Relaxed point defects in MoZn3N4 (Pmn21)

Each is one defect in a periodic cell, named by the atoms that it adds and removes. Nearby atoms may have rearranged, and its site needn't be the most stable one. Unless it was free, the lattice is the bulk crystal's, which may come from another functional.

Zn in place of one N atom (Mo8N31Zn25, charge +3), loosely relaxed in r2SCAN:
64
Lattice="6.4994 5.6225 -5.296 6.4994 -5.6225 -5.296 -6.4994 5.6225 -5.296" pbc="T T T"
N 6.5 4.557 -14.034
Zn 4.854 3.659 -13.214
Zn 8.132 3.725 -13.2
Mo 3.276 6.579 -13.232
N 3.339 0.897 -11.434
N 9.767 0.955 -11.385
N 3.276 6.575 -11.392
N 6.527 0.783 -11.225
Zn 1.653 1.831 -11.162
N 1.554 3.785 -11.248
N 4.978 3.75 -11.191
N 8.043 3.764 -11.192
N 1.555 9.394 -11.201
Zn 4.91 1.839 -10.595
Zn 8.141 1.847 -10.573
Zn 3.274 4.672 -10.606
Zn 1.648 7.48 -10.586
Mo 0.021 10.259 -10.595
Mo 6.51 4.61 -10.535
Zn 0.809 2.44 -8.863
N 6.471 -0.909 -8.697
N 0.091 4.452 -8.745
N 6.521 4.605 -8.691
N 3.196 -0.729 -8.564
N -1.616 1.82 -8.56
N 4.715 1.816 -8.561
N 3.344 4.874 -8.586
N -1.666 7.393 -8.605
N 1.749 7.449 -8.562
N 9.796 -0.801 -8.522
N 8.234 1.811 -8.549
Zn 8.144 -1.841 -8.029
Mo 3.193 0.988 -7.966
Zn 4.85 -1.82 -7.943
Zn 6.508 0.975 -7.929
Zn -1.646 3.749 -7.887
Zn 4.884 3.745 -7.912
Zn 8.165 3.727 -7.928
Zn 0.038 6.592 -7.942
Mo 3.313 6.635 -7.94
Zn -0.278 0.575 -7.734
Zn 1.792 4.26 -7.627
N 3.25 0.954 -6.158
N 6.5 -4.834 -5.911
N 4.98 -1.82 -5.924
N 6.513 0.804 -5.896
N -1.518 3.784 -5.886
N 4.984 3.767 -5.91
N 0.01 0.771 -5.819
N 1.579 3.793 -5.778
Zn 4.884 -3.756 -5.311
Zn 3.244 -0.964 -5.32
Mo 6.511 -0.954 -5.344
Zn -1.612 1.875 -5.268
Zn 1.602 1.86 -5.276
Zn 4.893 1.861 -5.316
Zn -3.238 4.664 -5.306
Mo -0.008 4.683 -5.246
Zn 3.33 4.703 -5.229
N 3.279 -0.852 -3.306
N -1.671 1.9 -3.252
N 1.741 1.816 -3.237
Zn -0.013 0.903 -2.699
Mo 3.303 0.895 -2.702
